Relaxed structures from a DFT study of interstitial B in BN (F-43m)

They can include metastable forms, forms that only their symmetry keeps from distorting, and reference structures, such as a clean host or a free molecule. Many lattices were held, and may come from another functional. Learned potentials proposed many of the starting structures, and made any amorphous part.

A supercell with the defect (109 B and 108 N atoms, net moment 1 μB), relaxed in HSE06:
217
Lattice="0 10.8294 0 -10.8294 0 0 0 0 10.8294" pbc="T T T"
B -7.219 7.222 0.001
B -9.03 9.029 0.004
N -10.018 0.901 0.83
N -6.228 0.909 0.83
N -2.708 0.903 0.895
N -8.107 2.72 0.89
N -4.489 2.721 0.889
N -0.926 2.72 0.89
N -9.929 4.515 0.899
N -6.308 4.524 0.896
N -2.707 4.523 0.895
N -8.122 6.319 0.902
N -4.511 6.32 0.898
N -0.903 6.317 0.898
N -9.934 8.116 0.9
N -6.317 8.124 0.902
N -2.707 8.114 0.897
N -4.492 9.918 0.893
N -0.924 9.916 0.891
N -8.134 9.956 0.932
B -7.004 1.932 1.678
B -9.249 10.769 1.744
B -3.602 1.811 1.799
B -0.048 1.824 1.786
B -9.03 3.615 1.808
B -1.816 3.623 1.8
B -5.367 3.653 1.799
B -7.216 5.417 1.801
B -3.601 5.427 1.803
B -0.005 5.42 1.802
B -9.026 7.219 1.804
B -5.41 7.216 1.804
B -1.813 7.209 1.804
B -7.211 9.023 1.82
B -3.599 9.013 1.801
B -0.046 8.983 1.803
B -5.373 10.817 1.792
B -1.814 10.824 1.8
N -8.821 0.903 2.707
B -7.542 0.902 2.707
N -4.498 0.902 2.707
N -0.919 0.903 2.707
N -2.708 2.714 2.707
N -10.018 2.78 2.709
N -6.228 2.78 2.701
N -8.121 4.512 2.705
N -4.487 4.537 2.706
N -0.927 4.537 2.707
N -9.928 6.317 2.707
N -6.315 6.317 2.707
N -2.707 6.317 2.707
N -8.121 8.122 2.71
N -4.487 8.097 2.709
N -0.927 8.098 2.708
N -10.018 9.854 2.705
N -6.228 9.854 2.713
N -2.708 9.92 2.708
B -5.372 1.818 3.622
B -1.814 1.81 3.615
B -7.211 3.611 3.594
B -3.599 3.622 3.613
B -0.046 3.652 3.612
B -9.026 5.415 3.61
B -5.41 5.418 3.61
B -1.813 5.425 3.611
B -7.216 7.217 3.613
B -3.601 7.207 3.612
B -0.004 7.214 3.612
B -9.03 9.02 3.606
B -5.367 8.981 3.616
B -1.816 9.011 3.615
B -3.602 10.824 3.616
B -0.048 10.811 3.628
B -9.249 1.866 3.67
B -7.004 10.703 3.737
N -2.708 0.902 4.519
N -8.134 2.678 4.483
N -4.492 2.717 4.521
N -0.924 2.719 4.524
N -9.934 4.518 4.514
N -6.317 4.51 4.512
N -2.707 4.521 4.518
N -8.122 6.316 4.513
N -4.511 6.314 4.517
N -0.903 6.317 4.517
N -9.929 8.119 4.516
N -6.308 8.11 4.519
N -2.707 8.111 4.519
N -8.107 9.914 4.525
N -4.489 9.914 4.525
N -0.926 9.915 4.525
N -10.018 0.904 4.585
N -6.228 0.896 4.585
B -9.03 0.004 5.419
B -7.211 1.789 5.416
B -3.599 1.808 5.427
B -9.03 3.606 5.411
B -5.412 3.611 5.416
B -1.812 3.617 5.422
B -7.219 5.412 5.414
B -3.611 5.416 5.419
B -0.001 5.418 5.42
B -9.025 7.217 5.417
B -5.413 7.213 5.421
B -1.804 7.216 5.42
B -7.219 9.011 5.428
B -3.602 9.015 5.424
B -0.003 9.019 5.42
B -1.816 10.824 5.428
B -0.046 1.807 5.456
B -5.367 10.824 5.458
N -8.121 0.9 6.317
N -4.487 0.901 6.342
N -0.927 0.902 6.341
N -9.934 2.709 6.323
N -6.317 2.707 6.315
N -2.707 2.713 6.325
N -8.124 4.507 6.312
N -4.513 4.514 6.319
N -0.903 4.516 6.321
N -9.926 6.317 6.319
N -6.318 6.313 6.32
N -2.707 6.316 6.321
N -8.121 8.114 6.325
N -4.511 8.116 6.323
N -0.902 8.118 6.321
N -9.929 9.923 6.32
N -6.308 9.921 6.329
N -2.707 9.92 6.328
B -9.026 1.806 7.22
B -5.41 1.806 7.223
B -1.813 1.806 7.23
B -7.219 3.609 7.217
B -3.611 3.614 7.221
B -0.001 3.615 7.222
B -9.025 5.414 7.219
B -5.416 5.415 7.22
B -1.805 5.416 7.221
B -10.828 7.218 7.222
B -7.22 7.216 7.223
B -3.61 7.217 7.222
B -9.025 9.022 7.222
B -5.413 9.018 7.226
B -1.804 9.02 7.223
B -7.216 10.826 7.222
B -3.601 10.827 7.232
B -0.004 10.827 7.225
N -9.928 0.903 8.122
N -6.315 0.903 8.122
N -2.707 0.903 8.122
N -8.122 2.708 8.12
N -4.511 2.712 8.119
N -0.903 2.712 8.122
N -9.927 4.515 8.122
N -6.318 4.515 8.118
N -2.707 4.516 8.121
N -8.122 6.317 8.122
N -4.513 6.317 8.122
N -0.902 6.317 8.122
N -9.926 8.12 8.122
N -6.318 8.12 8.126
N -2.707 8.119 8.123
N -8.122 9.926 8.124
N -4.511 9.922 8.125
N -0.903 9.922 8.122
B -9.026 0 9.024
B -5.41 -0.001 9.021
B -7.216 1.808 9.022
B -3.601 1.807 9.012
B -0.005 1.808 9.019
B -9.025 3.613 9.022
B -5.413 3.616 9.018
B -1.804 3.615 9.021
B -10.828 5.417 9.023
B -7.22 5.419 9.021
B -3.61 5.417 9.022
B -9.025 7.221 9.025
B -5.416 7.219 9.024
B -1.805 7.218 9.023
B -7.219 9.025 9.027
B -3.611 9.021 9.023
B -0.001 9.019 9.022
B -1.812 10.828 9.014
N -8.121 0.905 9.927
N -4.487 0.904 9.902
N -0.927 0.903 9.903
N -9.929 2.711 9.924
N -6.308 2.714 9.915
N -2.707 2.714 9.916
N -8.121 4.52 9.919
N -4.511 4.518 9.921
N -0.902 4.517 9.923
N -9.926 6.318 9.925
N -6.318 6.321 9.924
N -2.707 6.318 9.923
N -8.124 8.127 9.932
N -4.513 8.12 9.925
N -0.903 8.118 9.923
N -9.934 9.925 9.921
N -6.317 9.927 9.929
N -2.707 9.921 9.919
B -7.211 0.016 10.828
B -9.03 1.801 10.825
B -5.367 1.811 10.786
B -1.816 1.81 10.816
B -7.219 3.624 10.816
B -3.602 3.62 10.82
B -0.003 3.615 10.824
B -9.025 5.417 10.827
B -5.413 5.422 10.823
B -1.804 5.419 10.824
B -3.611 7.219 10.825
B -0.001 7.217 10.824
B -5.412 9.023 10.828
B -1.812 9.017 10.822
B -3.599 10.826 10.817
B -0.046 10.828 10.788
